Relaxed point defects in Ag2CdSnTeSe3 (Cm)

Each is one defect in a periodic cell, named by the atoms that it adds and removes. Nearby atoms may have rearranged, and its site needn't be the most stable one. Unless it was free, the lattice is the bulk crystal's, which may come from another functional.

One Se vacancy (Ag12Cd6Se17Sn6Te6, charge +2), relaxed in r2SCAN+rVV10:
47
Lattice="-8.5921 4.2608 6.2677 8.7612 -4.2608 6.221 8.6766 8.5216 -0.0233" pbc="T T T"
Se 6.431 6.48 1.473
Cd 6.343 4.314 2.987
Sn 6.343 8.54 2.991
Cd 2.115 -0.622 3.384
Sn 1.783 5.313 3.759
Se 4.372 0.132 4.461
Se -0.251 4.02 4.489
Se 8.534 4.221 4.514
Se 4.277 8.493 4.5
Te 4.037 4.005 4.623
Te -0.045 8.536 4.613
Te 8.558 0.076 4.749
Te 12.757 4.307 4.701
Te 8.504 8.602 4.715
Te -4.669 4.162 4.8
Ag 8.013 -2.402 5.621
Ag -3.764 6.459 5.844
Ag 0.127 6.143 6.046
Ag 4.348 6.364 6.043
Ag 4.535 -1.864 6.169
Ag 13.058 2.063 6.237
Ag 8.677 6.245 6.159
Ag 4.422 10.389 6.275
Ag 4.355 1.868 6.392
Ag 0.058 2.284 6.397
Ag 8.736 2.355 6.355
Ag 0.031 10.685 6.359
Se 10.904 6.666 7.497
Se 6.478 6.313 7.604
Se 6.593 -2.148 7.748
Se 6.52 2.234 7.734
Se 10.9 2.234 7.741
Se -2.009 6.384 7.681
Se 2.198 6.371 7.668
Se 2.212 10.424 7.709
Se 2.187 2.119 7.79
Se -2.155 2.194 7.762
Cd 10.946 4.582 9.061
Sn 1.985 0.032 9.247
Cd 6.272 0.073 9.246
Sn -2.143 4.306 9.21
Sn 6.445 4.328 9.223
Cd 6.351 8.459 9.181
Cd 2.203 4.276 9.318
Sn 1.997 8.372 9.26
Se 8.576 8.226 10.665
Se 4.422 4.342 10.801

One Se vacancy (Ag12Cd6Se17Sn6Te6, charge -2), loosely relaxed in r2SCAN+rVV10:
47
Lattice="-8.5921 4.2608 6.2677 8.7612 -4.2608 6.221 8.6766 8.5216 -0.0233" pbc="T T T"
Se 6.385 6.452 1.551
Cd 2.093 0.912 2.694
Sn 2.001 3.825 2.909
Sn 6.265 -0.012 3.068
Sn 6.361 8.51 3.107
Cd 6.428 4.302 3.212
Se 4.201 0.129 4.535
Se 8.699 4.17 4.507
Se -0.001 4.351 4.527
Te -4.471 4.122 4.634
Te 12.794 4.219 4.562
Se 4.28 8.514 4.636
Te 8.538 -0.032 4.681
Te -0.057 0.107 4.682
Te 4.083 4.373 4.697
Te -0.09 8.535 4.817
Ag 8.055 -2.453 5.793
Ag -3.917 6.424 5.885
Ag 8.848 6.253 6.037
Ag 4.304 -2.003 6.073
Ag 4.455 2.143 6.234
Ag -0.079 2.405 6.249
Ag 12.959 2.099 6.294
Ag 8.757 2.265 6.271
Ag -0.082 6.234 6.379
Ag 4.332 6.563 6.442
Ag 4.12 10.47 6.408
Ag 0.078 10.771 6.496
Se 2.162 1.899 7.613
Se 6.639 6.3 7.635
Se -2.233 2.229 7.742
Se 2.118 6.178 7.742
Se 10.897 6.284 7.708
Se 6.445 -2.224 7.756
Se 10.829 1.842 7.758
Se 6.558 2.242 7.772
Se -2.286 6.363 7.851
Se 2.169 11.347 7.892
Sn 2.034 8.684 8.89
Sn 2.083 -0.12 9.181
Cd 6.614 0.007 9.25
Cd 2.22 4.044 9.199
Cd 6.433 8.492 9.191
Cd 10.884 4.043 9.261
Sn 6.497 4.324 9.292
Se 8.685 8.262 10.654
Se 4.392 4.332 10.796

One Se vacancy (Ag12Cd6Se17Sn6Te6, charge +1, atomic moments summing to 0.7 μB), relaxed in r2SCAN+rVV10:
47
Lattice="-8.5921 4.2608 6.2677 8.7612 -4.2608 6.221 8.6766 8.5216 -0.0233" pbc="T T T"
Se 6.45 6.484 1.449
Cd 6.39 4.331 2.994
Sn 6.325 8.528 2.987
Cd 2.104 -0.653 3.422
Sn 1.913 5.562 3.937
Se 4.341 0.111 4.512
Se -0.149 4.077 4.474
Se 8.594 4.208 4.485
Se 4.244 8.457 4.468
Te 4.139 3.979 4.573
Te -0.083 8.546 4.617
Te 8.527 0.09 4.715
Te 12.831 4.278 4.664
Te 8.479 8.602 4.718
Te -4.642 4.132 4.79
Ag 7.986 -2.364 5.658
Ag -3.821 6.466 5.815
Ag -0.039 6.158 6.137
Ag 8.695 6.228 6.13
Ag 4.352 6.317 6.054
Ag 4.516 -1.921 6.167
Ag 13.044 2.048 6.262
Ag 0.065 2.331 6.347
Ag 8.693 2.346 6.344
Ag 4.432 10.338 6.251
Ag 0.053 10.702 6.345
Ag 4.351 1.944 6.409
Se 10.892 6.652 7.51
Se 6.496 6.304 7.59
Se 2.169 6.376 7.641
Se -2.149 2.191 7.738
Se 10.871 2.174 7.689
Se -2.14 6.372 7.722
Se 2.229 10.431 7.709
Se 6.557 -2.143 7.771
Se 2.169 2.112 7.781
Se 6.515 2.214 7.771
Cd 10.89 4.499 8.987
Sn 2.011 0.032 9.247
Sn -2.209 4.281 9.22
Sn 6.434 4.33 9.224
Sn 2.059 8.361 9.245
Cd 6.416 8.458 9.151
Cd 6.383 0.07 9.328
Cd 2.18 4.284 9.289
Se 8.609 8.278 10.684
Se 4.392 4.359 10.783

One Ag vacancy (Ag11Cd6Se18Sn6Te6, charge -1), relaxed in r2SCAN+rVV10:
47
Lattice="-8.5921 4.2608 6.2677 8.7612 -4.2608 6.221 8.6766 8.5216 -0.0233" pbc="T T T"
Se 1.842 2.277 1.357
Se 6.427 6.481 1.442
Cd 2.07 0.104 2.896
Sn 6.365 -0.002 3.049
Sn 2.01 4.236 2.982
Cd 6.449 4.276 2.96
Sn 6.325 8.574 2.962
Se 4.235 -0.024 4.49
Se 8.632 4.215 4.524
Se -0.048 4.274 4.521
Se 4.272 8.531 4.519
Te -4.448 4.293 4.656
Te 4.2 4.252 4.678
Te 12.892 4.297 4.651
Te 8.519 8.513 4.653
Te -0.168 8.559 4.694
Te 8.454 -0.324 4.812
Ag 8.704 2.085 6.062
Ag -0.025 10.929 6.123
Ag 4.364 1.947 6.232
Ag 13.011 1.995 6.193
Ag 8.649 6.235 6.219
Ag -0.002 6.265 6.239
Ag 4.307 6.535 6.247
Ag 4.301 10.551 6.224
Ag 4.441 -1.962 6.314
Ag -0.005 2.275 6.25
Ag -4.455 6.499 6.382
Se 6.697 -2.249 7.584
Se 2.178 2.071 7.713
Se 10.82 2.063 7.676
Se -2.204 2.217 7.723
Se 6.552 2.196 7.668
Se -2.19 6.305 7.732
Se 6.481 6.325 7.726
Se 10.846 6.477 7.664
Se 2.106 10.591 7.689
Se 2.138 6.429 7.768
Cd 6.543 -0.084 9.131
Sn 6.389 4.234 9.244
Cd 10.844 4.266 9.193
Sn 2.055 0.005 9.265
Cd 2.07 4.233 9.343
Sn 2.095 8.541 9.254
Cd 6.627 8.537 9.264
Se 4.345 4.215 10.796
Se 0.088 0.25 10.853

One Cd vacancy (Ag12Cd5Se18Sn6Te6, charge -2), relaxed in r2SCAN+rVV10:
47
Lattice="-8.5921 4.2608 6.2677 8.7612 -4.2608 6.221 8.6766 8.5216 -0.0233" pbc="T T T"
Se 6.388 6.473 1.478
Se 2.077 2.091 1.665
Sn 1.992 4.238 2.964
Cd 6.437 4.259 2.992
Sn 6.257 -0.007 3.062
Sn 6.403 8.524 3.08
Se 4.088 -0.014 4.319
Te 0.119 0.019 4.374
Se -0.049 4.268 4.546
Se 8.634 4.264 4.531
Se 4.286 8.578 4.551
Te 8.525 -0.061 4.678
Te -4.476 4.262 4.726
Te 4.171 4.251 4.699
Te 12.856 4.272 4.656
Te -0.156 8.569 4.7
Ag 4.348 -1.844 6.142
Ag 4.346 1.828 6.121
Ag -0.032 2.102 6.134
Ag 8.648 6.446 6.088
Ag 12.999 1.989 6.204
Ag 8.655 2.238 6.201
Ag -0.02 6.27 6.247
Ag 4.345 6.55 6.221
Ag 8.767 -2.281 6.343
Ag -4.466 6.538 6.362
Ag 4.221 10.52 6.363
Ag 0.086 10.794 6.359
Se 6.454 -2.234 7.687
Se 2.159 2.032 7.676
Se 10.82 2.104 7.699
Se -2.158 2.226 7.707
Se 6.46 2.194 7.686
Se -2.193 6.307 7.741
Se 6.528 6.339 7.684
Se 2.159 6.424 7.717
Se 10.823 6.488 7.655
Se 2.151 10.695 7.908
Cd 6.534 -0.035 9.214
Cd 2.175 4.219 9.228
Sn 6.419 4.266 9.229
Cd 10.874 4.307 9.213
Sn 2.076 8.55 9.206
Cd 6.527 8.557 9.224
Sn 2.087 0 9.263
Se 4.371 4.227 10.775
Se 8.716 8.52 10.792

One Sn vacancy (Ag12Cd6Se18Sn5Te6, charge -4), relaxed in r2SCAN+rVV10:
47
Lattice="-8.5921 4.2608 6.2677 8.7612 -4.2608 6.221 8.6766 8.5216 -0.0233" pbc="T T T"
Se 2.092 2.182 1.467
Se 6.399 6.457 1.488
Cd 6.444 4.09 2.841
Sn 1.992 4.231 3.014
Sn 10.675 4.262 3
Sn 6.355 8.56 2.988
Cd 2.384 -0.004 3.116
Se 4.565 0.014 4.401
Te 8.15 -0.013 4.411
Se 8.614 4.249 4.53
Se 4.276 8.555 4.518
Se -0.049 4.252 4.578
Te 8.606 8.561 4.587
Te 4.2 4.245 4.686
Te -4.485 4.263 4.749
Te 12.891 4.284 4.662
Te -0.133 8.48 4.686
Ag 8.746 -2.021 6.105
Ag 4.291 -1.816 6.141
Ag 8.701 2.033 6.065
Ag 4.26 1.823 6.165
Ag 13.014 1.969 6.173
Ag 8.639 6.3 6.19
Ag 4.305 6.537 6.229
Ag -0.001 10.779 6.246
Ag 4.506 10.491 6.339
Ag -0.165 2.208 6.366
Ag -0.179 6.256 6.383
Ag -4.167 6.587 6.355
Se 6.502 -2.194 7.635
Se 6.498 2.197 7.64
Se 10.82 2.046 7.673
Se 2.147 2.095 7.742
Se 6.484 6.325 7.735
Se 2.141 6.45 7.741
Se 10.822 6.468 7.688
Se 2.176 10.58 7.72
Se -2.197 2.397 7.902
Se -2.215 6.113 7.913
Cd 6.549 8.69 9.087
Cd 6.527 -0.001 9.212
Sn 6.404 4.223 9.234
Cd 10.861 4.255 9.185
Sn 2.084 0.028 9.271
Cd 1.941 4.261 9.427
Se 4.325 4.225 10.733
Se 8.705 8.543 10.788

One Sn vacancy (Ag12Cd6Se18Sn5Te6, charge -3, atomic moments summing to 0.7 μB), relaxed in r2SCAN+rVV10:
47
Lattice="-8.5921 4.2608 6.2677 8.7612 -4.2608 6.221 8.6766 8.5216 -0.0233" pbc="T T T"
Se 2.109 2.206 1.434
Se 6.411 6.45 1.473
Cd 6.441 4.1 2.85
Sn 1.988 4.24 3.019
Sn 10.684 4.262 3.005
Sn 6.377 8.537 2.987
Cd 2.407 0.009 3.076
Se 4.59 0.013 4.424
Te 8.148 -0.02 4.438
Se 8.614 4.253 4.522
Se 4.3 8.545 4.513
Se -0.052 4.253 4.582
Te 8.637 8.556 4.583
Te 4.194 4.243 4.679
Te 12.895 4.291 4.66
Te -0.148 8.491 4.68
Te -4.475 4.263 4.75
Ag 8.728 -2.065 6.127
Ag 8.675 2.062 6.086
Ag 4.292 -1.819 6.166
Ag 4.256 1.823 6.183
Ag 13.013 1.983 6.177
Ag 8.632 6.296 6.186
Ag 4.293 6.532 6.236
Ag -4.138 6.587 6.348
Ag 4.533 10.484 6.335
Ag 0.021 10.782 6.257
Ag -0.216 2.2 6.357
Ag -0.203 6.263 6.376
Se 6.495 -2.206 7.655
Se 10.804 2.042 7.653
Se 2.113 2.074 7.714
Se 6.476 2.207 7.657
Se 6.478 6.332 7.723
Se 2.116 6.461 7.726
Se 10.816 6.47 7.687
Se 2.21 10.576 7.713
Se -2.197 2.418 7.946
Se -2.212 6.102 7.945
Cd 6.552 8.682 9.095
Cd 6.528 -0.001 9.219
Sn 6.386 4.243 9.233
Cd 10.865 4.252 9.186
Sn 2.098 0.022 9.272
Cd 1.947 4.256 9.358
Se 4.3 4.233 10.738
Se 8.714 8.531 10.776

One interstitial Se atom (Ag12Cd6Se19Sn6Te6, charge -2), relaxed in r2SCAN+rVV10:
49
Lattice="-8.5921 4.2608 6.2677 8.7612 -4.2608 6.221 8.6766 8.5216 -0.0233" pbc="T T T"
Se 6.463 6.434 1.4
Se 2.076 2.417 1.599
Cd 6.335 4.246 2.923
Cd 2.117 0.174 2.961
Sn 6.509 8.478 3.032
Sn 6.278 -0.037 3.117
Sn 1.862 4.657 3.067
Se 0.673 7.29 3.591
Se 8.52 4.115 4.478
Se 4.412 8.545 4.514
Se 4.212 -0.079 4.587
Se -0.196 3.943 4.568
Te 12.851 4.28 4.633
Te 8.533 -0.024 4.679
Te -4.495 4.275 4.709
Te 4.137 4.288 4.673
Te 8.668 8.519 4.754
Te -0.55 8.475 5.567
Ag 13.382 1.859 5.778
Ag 8.571 6.131 6.088
Ag 4.329 1.982 6.16
Ag 4.413 6.533 6.21
Ag 4.279 10.526 6.206
Ag 8.771 -2.25 6.313
Ag 4.348 -2.047 6.316
Ag -4.43 6.551 6.31
Ag 0.154 11.045 6.269
Ag 8.764 2.217 6.358
Ag -0.071 5.728 6.422
Ag -0.073 2.182 6.496
Se 11.201 2.01 7.255
Se 6.464 2.096 7.6
Se 2.168 6.458 7.623
Se 10.75 6.536 7.609
Se 6.529 -2.252 7.705
Se 2.191 2.035 7.706
Se 6.528 6.342 7.714
Se -2.297 2.207 7.792
Se -2.282 6.212 7.789
Se 2.211 10.671 7.804
Cd 11.441 4.286 8.765
Cd 6.488 -0.005 9.167
Cd 2.113 4.297 9.161
Sn 2.014 8.502 9.229
Cd 6.493 8.483 9.193
Sn 2.093 0.002 9.262
Sn 6.561 4.18 9.323
Se 4.259 4.078 10.633
Se 0.014 0.101 10.754

One interstitial Se atom (Ag12Cd6Se19Sn6Te6, charge -1, atomic moments summing to 0.6 μB), loosely relaxed in r2SCAN+rVV10:
49
Lattice="-8.5921 4.2608 6.2677 8.7612 -4.2608 6.221 8.6766 8.5216 -0.0233" pbc="T T T"
Se 6.576 6.468 1.485
Se 2.062 2.353 1.604
Cd 2.122 0.111 2.957
Cd 6.324 4.25 2.968
Sn 10.622 4.257 2.98
Sn 6.533 8.541 3.036
Sn 6.245 -0.035 3.106
Sn 1.875 4.582 3.066
Se 0.737 7.295 3.511
Se 8.542 4.126 4.48
Se 4.45 8.514 4.497
Se 4.204 -0.078 4.613
Se -0.189 3.969 4.595
Te 8.474 0 4.706
Te 12.834 4.236 4.683
Te -4.482 4.293 4.716
Te 4.126 4.272 4.702
Te 8.665 8.458 4.752
Te -0.728 8.428 5.294
Ag 13.513 1.85 5.901
Ag 4.354 1.983 6.203
Ag 8.576 6.095 6.152
Ag 4.438 6.514 6.224
Ag 4.324 10.513 6.162
Ag 0.199 10.867 6.194
Ag 8.803 -2.267 6.259
Ag 4.378 -2.069 6.32
Ag 8.843 2.258 6.337
Ag -4.457 6.577 6.299
Ag -0.088 5.777 6.434
Ag -0.074 2.136 6.456
Se 11.249 1.952 7.294
Se 6.515 2.16 7.62
Se 2.147 6.537 7.583
Se 10.767 6.59 7.603
Se 6.568 -2.218 7.697
Se 2.184 2.075 7.712
Se -2.284 2.188 7.797
Se -2.302 6.242 7.793
Se 6.529 6.325 7.772
Se 2.241 10.627 7.762
Cd 11.501 4.331 8.717
Cd 1.967 4.36 9.105
Cd 6.505 0.026 9.185
Sn 2.095 0.043 9.271
Sn 6.274 4.197 9.282
Cd 6.485 8.505 9.257
Se 4.103 4.174 10.669
Se 8.706 8.561 10.757

One interstitial Te atom (Ag12Cd6Se18Sn6Te7, charge -2), loosely relaxed in r2SCAN+rVV10:
49
Lattice="-8.5921 4.2608 6.2677 8.7612 -4.2608 6.221 8.6766 8.5216 -0.0233" pbc="T T T"
Se 6.619 6.192 1.47
Se 2.307 2.291 1.627
Sn 6.448 8.303 2.989
Sn 6.515 -0.063 3.129
Cd 6.445 4.103 3.089
Sn 2.067 4.38 3.057
Cd 2.243 0.007 3.185
Sn 10.511 4.606 3.327
Te -4.426 3.974 4.29
Se -0.052 4.424 4.508
Te -0.049 8.495 4.609
Se 4.418 8.731 4.554
Se 4.443 -0.185 4.651
Te 8.703 -0.294 4.811
Se 8.383 3.89 4.812
Te 13.001 4.043 4.756
Te 4.187 4.446 4.783
Te 8.616 8.486 4.758
Ag 4.308 2.027 6.05
Ag -0.095 2.366 6.132
Ag -4.284 6.039 6.118
Ag 8.407 6.116 6.13
Ag 13.25 1.705 6.152
Ag 9.03 -2.667 6.338
Ag 13.126 6.268 6.345
Ag 3.793 6.796 6.259
Ag 8.794 1.89 6.438
Ag 0.071 6.32 6.426
Te 2.437 9.406 6.712
Ag -4.561 3.247 7.018
Se 1.482 11.874 7.082
Se 2.134 2.033 7.545
Se 10.737 6.361 7.473
Se 6.739 -2.419 7.636
Se 6.44 2.105 7.586
Se 6.22 6.179 7.592
Se 11.045 2.106 7.678
Se -2.264 2.303 7.661
Se -2.217 6.201 7.785
Se 2.037 6.405 8.152
Cd 6.204 8.455 8.937
Sn 2.032 -0.084 9.008
Cd 6.707 -0.128 8.98
Sn 6.467 4.136 9.179
Cd 11.061 4.32 9.174
Cd 2.309 4.067 9.27
Se -0.139 0.248 10.307
Se 4.465 3.94 10.811
Ag 7.888 6.709 11.653

One interstitial Te atom (Ag12Cd6Se18Sn6Te7, charge -1, atomic moments summing to 0.7 μB), loosely relaxed in r2SCAN+rVV10:
49
Lattice="-8.5921 4.2608 6.2677 8.7612 -4.2608 6.221 8.6766 8.5216 -0.0233" pbc="T T T"
Se 6.559 6.268 1.469
Se 2.321 2.32 1.575
Cd 6.378 4.14 3.035
Sn 2.051 4.398 3.019
Sn 6.445 8.378 2.979
Sn 6.529 -0.057 3.146
Cd 2.253 0.173 3.241
Sn 10.552 3.94 3.164
Te -4.423 3.991 4.31
Se -0.081 4.343 4.441
Se 4.431 8.722 4.553
Se 4.449 -0.134 4.665
Se 8.441 4.093 4.674
Te 12.934 4.105 4.699
Te -0.022 8.485 4.655
Te 8.7 -0.244 4.837
Te 4.174 4.423 4.753
Te 8.594 8.521 4.762
Ag 4.321 2.046 6.096
Ag -4.24 6.082 6.098
Ag 13.21 1.803 6.17
Ag -0.101 2.379 6.179
Ag 8.435 6.195 6.216
Ag 3.869 6.79 6.216
Ag 8.769 2.071 6.305
Ag -0.05 6.234 6.311
Ag 13.074 6.328 6.329
Ag 9.019 -2.647 6.372
Ag -4.563 3.292 7.033
Te 2.454 9.392 6.955
Se 1.493 11.864 7.216
Se 2.129 1.963 7.544
Se 10.737 6.327 7.524
Se 6.685 -2.395 7.584
Se 10.988 2.126 7.644
Se 6.481 2.167 7.578
Se 6.236 6.193 7.606
Se -2.274 2.316 7.68
Se -2.216 6.211 7.803
Se 2.034 6.032 7.912
Cd 6.652 -0.097 8.943
Cd 6.264 8.471 8.948
Sn 2.012 -0.113 9.048
Sn 6.512 4.167 9.203
Cd 11.062 4.28 9.208
Cd 2.342 3.862 9.368
Se -0.147 0.246 10.38
Se 4.521 4.004 10.842
Ag 8.008 6.698 11.744

One interstitial Ag atom (Ag13Cd6Se18Sn6Te6, charge +1), loosely relaxed in r2SCAN+rVV10:
49
Lattice="-8.5921 4.2608 6.2677 8.7612 -4.2608 6.221 8.6766 8.5216 -0.0233" pbc="T T T"
Se 2.085 2.158 1.422
Se 6.532 6.512 1.449
Cd 2.088 -0.01 2.983
Sn 1.889 4.148 3.022
Cd 6.462 4.194 2.965
Sn 6.432 8.647 2.976
Ag 4.27 6.327 3.064
Se 4.279 0.009 4.501
Se 8.62 4.351 4.491
Se 4.299 8.712 4.481
Se -0.122 4.263 4.573
Te 8.561 -0.001 4.652
Te 4.128 4.023 4.728
Te 12.851 4.228 4.693
Te -4.513 4.259 4.712
Te -0.189 8.463 4.708
Te 8.556 8.526 4.706
Ag 4.337 6.514 5.984
Ag 8.59 2.323 6.074
Ag 0.12 10.78 6.095
Ag 8.697 -2.279 6.194
Ag 4.342 -1.983 6.187
Ag -4.33 6.562 6.209
Ag 13.019 1.981 6.326
Ag 0.017 2.28 6.254
Ag 0.047 6.213 6.32
Ag 8.645 6.268 6.296
Ag 4.402 1.731 6.448
Ag 4.334 10.623 6.385
Se 6.515 -2.132 7.636
Se 6.414 6.318 7.645
Se 10.728 2.006 7.702
Se 2.161 2.06 7.723
Se -2.139 2.199 7.747
Se 6.573 2.224 7.731
Se -2.185 6.297 7.69
Se 2.247 6.473 7.659
Se 10.848 6.492 7.656
Se 2.124 10.565 7.733
Cd 6.479 0.016 9.227
Cd 2.201 4.293 9.201
Sn 6.386 4.301 9.243
Cd 10.762 4.329 9.191
Cd 6.455 8.491 9.198
Sn 2.057 0.004 9.262
Sn -2.239 4.264 9.276
Sn 2.097 8.491 9.252
Se 8.653 8.54 10.719
Se 4.348 4.313 10.783

One interstitial Cd atom (Ag12Cd7Se18Sn6Te6, charge +2), relaxed in r2SCAN+rVV10:
49
Lattice="-8.5921 4.2608 6.2677 8.7612 -4.2608 6.221 8.6766 8.5216 -0.0233" pbc="T T T"
Se 2.095 2.108 1.388
Se 6.47 6.512 1.528
Cd 2.117 -0.043 2.976
Sn 1.825 4.049 3.01
Cd 6.58 4.076 2.967
Sn 6.514 8.743 2.973
Cd 4.223 6.379 3.064
Se 4.306 8.717 4.424
Se 4.292 0.068 4.499
Se 8.663 4.37 4.526
Se -0.144 4.242 4.586
Te 8.575 -0.003 4.658
Te 4.141 4.026 4.669
Te -4.515 4.203 4.713
Te 12.865 4.264 4.699
Te -0.226 8.449 4.742
Te 8.597 8.535 4.716
Ag 4.325 6.518 6.013
Ag 8.602 2.319 6.066
Ag 0.064 10.776 6.106
Ag 8.707 -2.296 6.169
Ag 4.358 -1.93 6.158
Ag 12.991 1.99 6.248
Ag -4.324 6.51 6.18
Ag 0.022 2.273 6.28
Ag 0.064 6.184 6.324
Ag 8.63 6.295 6.324
Ag 4.308 10.6 6.427
Ag 4.421 1.755 6.477
Se 6.531 -2.085 7.603
Se 6.404 6.316 7.646
Se 10.861 6.54 7.621
Se 2.174 2.075 7.725
Se -2.145 2.184 7.743
Se 6.602 2.237 7.731
Se -2.181 6.251 7.66
Se 2.246 6.472 7.667
Se 2.081 10.55 7.724
Se 10.74 1.993 7.77
Cd 6.464 0.044 9.226
Cd 2.203 4.296 9.205
Sn 6.373 4.303 9.247
Cd 10.646 4.456 9.191
Cd 6.458 8.487 9.194
Sn 2.053 0.023 9.266
Sn -2.225 4.241 9.28
Sn 2.116 8.491 9.256
Se 8.647 8.523 10.715
Se 4.34 4.279 10.789

One interstitial Cd atom (Ag12Cd7Se18Sn6Te6, charge +1, atomic moments summing to 0.7 μB), loosely relaxed in r2SCAN+rVV10:
49
Lattice="-8.5921 4.2608 6.2677 8.7612 -4.2608 6.221 8.6766 8.5216 -0.0233" pbc="T T T"
Se 2.078 1.956 1.334
Se 6.473 6.513 1.539
Cd 2.119 -0.096 2.969
Sn 1.802 4.007 2.991
Cd 6.589 4.075 2.968
Sn 6.518 8.76 2.97
Cd 4.186 6.347 3.066
Se 4.299 8.747 4.408
Se 4.293 0.075 4.492
Se 8.677 4.383 4.516
Se -0.231 4.244 4.644
Te 8.583 0.02 4.67
Te 4.285 4.041 4.719
Te -4.511 4.191 4.696
Te 12.88 4.281 4.702
Te -0.213 8.464 4.74
Te 8.6 8.499 4.716
Ag 4.323 6.55 5.997
Ag 8.694 -2.303 6.127
Ag 8.609 2.343 6.077
Ag 0.048 10.774 6.127
Ag 4.348 -1.916 6.169
Ag 12.986 2.004 6.242
Ag -4.323 6.486 6.191
Ag 0.019 2.239 6.251
Ag 0.101 6.202 6.319
Ag 8.584 6.272 6.342
Ag 4.328 10.596 6.423
Ag 4.421 1.724 6.497
Se 6.534 -2.067 7.591
Se 10.837 6.602 7.601
Se 2.165 2.099 7.724
Se 10.732 2.136 7.748
Se 6.607 2.238 7.738
Se -2.164 6.253 7.652
Se 6.372 6.309 7.675
Se 2.269 6.467 7.682
Se 2.089 10.506 7.71
Se -2.133 2.177 7.757
Cd 10.637 4.499 9.147
Cd 6.464 0.052 9.238
Cd 2.202 4.294 9.217
Cd 6.447 8.484 9.195
Sn 2.049 0.054 9.274
Sn -2.216 4.249 9.278
Sn 6.372 4.292 9.264
Sn 2.134 8.479 9.268
Se 8.631 8.495 10.7
Se 4.339 4.269 10.809

One interstitial Sn atom (Ag12Cd6Se18Sn7Te6, charge +4), relaxed in r2SCAN+rVV10:
49
Lattice="-8.5921 4.2608 6.2677 8.7612 -4.2608 6.221 8.6766 8.5216 -0.0233" pbc="T T T"
Se 2.126 2.039 1.334
Se 6.295 6.516 1.613
Cd 2.071 -0.072 2.974
Sn 1.781 3.914 2.988
Cd 6.74 3.943 2.961
Sn 6.562 8.867 2.955
Sn 4.191 6.418 3.146
Se 4.246 8.752 4.362
Se 4.265 0.207 4.46
Se 8.718 4.441 4.55
Te 4.19 4.011 4.621
Se -0.134 4.216 4.588
Te 8.573 0.011 4.699
Te -4.484 4.081 4.687
Te 12.888 4.375 4.712
Te 8.569 8.508 4.742
Te -0.321 8.388 4.797
Ag 12.917 2.001 5.999
Ag 8.596 2.366 6.027
Ag 8.737 -2.32 6.135
Ag 4.385 -1.776 6.113
Ag 4.32 6.527 6.084
Ag 0.079 10.731 6.058
Ag -4.278 6.377 6.157
Ag 0.041 2.252 6.278
Ag 0.119 6.113 6.345
Ag 8.636 6.31 6.413
Ag 4.446 1.761 6.519
Ag 4.299 10.583 6.511
Se 6.557 -2.029 7.538
Se -2.146 6.202 7.629
Se 10.902 6.587 7.589
Se 2.185 2.087 7.728
Se 6.646 2.257 7.721
Se 6.399 6.32 7.665
Se 2.257 6.469 7.699
Se 2.031 10.538 7.719
Se -2.125 2.184 7.752
Se 10.832 1.982 7.863
Cd 6.485 0.071 9.207
Cd 2.168 4.291 9.219
Cd 10.431 4.642 9.216
Cd 6.463 8.495 9.201
Sn 2.063 0.041 9.273
Sn -2.212 4.235 9.295
Sn 6.317 4.3 9.254
Sn 2.158 8.501 9.268
Se 8.65 8.497 10.713
Se 4.296 4.159 10.796

One interstitial Sn atom (Ag12Cd6Se18Sn7Te6, charge +2), loosely relaxed in r2SCAN+rVV10:
49
Lattice="-8.5921 4.2608 6.2677 8.7612 -4.2608 6.221 8.6766 8.5216 -0.0233" pbc="T T T"
Se 2.075 1.996 1.264
Se 6.405 6.482 1.452
Sn 1.995 3.968 2.831
Cd 2.057 -0.07 2.977
Sn 6.274 -0.007 3.016
Cd 6.449 4.294 2.95
Sn 10.673 4.3 3.019
Sn 6.364 8.557 2.958
Se 4.219 -0.035 4.517
Se 8.602 4.153 4.495
Se -0.008 4.343 4.484
Se 4.266 8.567 4.478
Te -4.49 4.119 4.643
Te 4.165 4.122 4.646
Te 8.453 0.057 4.701
Te 12.872 4.227 4.658
Te -0.283 8.645 4.666
Te 8.512 8.599 4.673
Sn 2.031 6.493 4.827
Ag 8.634 6.229 6.019
Ag -4.404 6.48 5.965
Ag 8.647 -2.299 6.074
Ag 4.396 -2.021 6.208
Ag 0.016 2.385 6.21
Ag 4.354 1.881 6.278
Ag 12.977 2.012 6.288
Ag 8.756 2.269 6.322
Ag 4.506 6.509 6.27
Ag 4.383 10.457 6.312
Ag -0.002 10.889 6.304
Ag -0.22 6.51 6.574
Se 10.792 6.589 7.492
Se 6.54 -2.189 7.648
Se 2.152 2.059 7.677
Se -2.129 2.231 7.71
Se 6.509 2.205 7.67
Se 6.601 6.316 7.697
Se 2.162 10.54 7.674
Se 10.859 2.017 7.811
Se -2.451 6.333 7.755
Se 2.168 6.406 7.785
Cd 10.791 4.559 9.07
Sn 2.064 0.01 9.213
Cd 6.505 0.002 9.173
Sn 6.286 4.247 9.191
Cd 6.483 8.553 9.184
Cd 2.081 4.133 9.292
Se 8.681 8.473 10.69
Se 4.282 4.357 10.76
